Relaxed crystal structures

LiFePt3O8 (R-3m), relaxed in r2SCAN:
{"group": "R-3m", "cell": {"a": 6.168, "c": 14.219}, "sites": [["Li", "3a", 0, 0, 0], ["Fe", "3b", 0, 0, 0.5], ["Pt", "9d", 0.5, 0, 0.5], ["O", "6c", 0, 0, 0.2341], ["O", "18h", 0.1633, 0.8367, 0.0967]]}

Li2FeO3 (C2), relaxed in r2SCAN:
{"group": "C2", "cell": {"a": 4.983, "b": 8.592, "c": 4.992, "beta": 109.8}, "sites": [["Fe", "2a", 0, 0.167, 0], ["Fe", "2a", 0, 0.8327, 0], ["Li", "2a", 0, 0.4987, 0], ["Li", "2b", 0, 0.0101, 0.5], ["Li", "2b", 0, 0.6578, 0.5], ["Li", "2b", 0, 0.3336, 0.5], ["O", "4c", 0.2192, 0.0065, 0.2297], ["O", "4c", 0.2394, 0.3148, 0.2272], ["O", "4c", 0.2661, 0.6725, 0.2216]]}

Li2CoFeO4 (P2/m), relaxed in r2SCAN:
{"group": "P2/m", "cell": {"a": 4.95, "b": 2.878, "c": 5.041, "beta": 109.09}, "sites": [["Li", "1a", 0, 0, 0], ["Li", "1e", 0.5, 0.5, 0], ["Co", "1f", 0, 0.5, 0.5], ["Fe", "1g", 0.5, 0, 0.5], ["O", "2m", 0.2277, 0, 0.7218], ["O", "2n", 0.2463, 0.5, 0.2691]]}

Li3Co2Fe2O8 (C2/m), relaxed in r2SCAN:
{"group": "C2/m", "cell": {"a": 9.749, "b": 5.706, "c": 5.731, "beta": 123.72}, "sites": [["Fe", "2a", 0, 0, 0], ["Fe", "2b", 0, 0.5, 0], ["Co", "4e", 0.25, 0.25, 0], ["Li", "4f", 0.25, 0.25, 0.5], ["Li", "2c", 0, 0, 0.5], ["O", "4i", 0.2327, 0, 0.2073], ["O", "4i", 0.7446, 0, 0.2224], ["O", "8j", 0.9875, 0.2335, 0.2163]]}
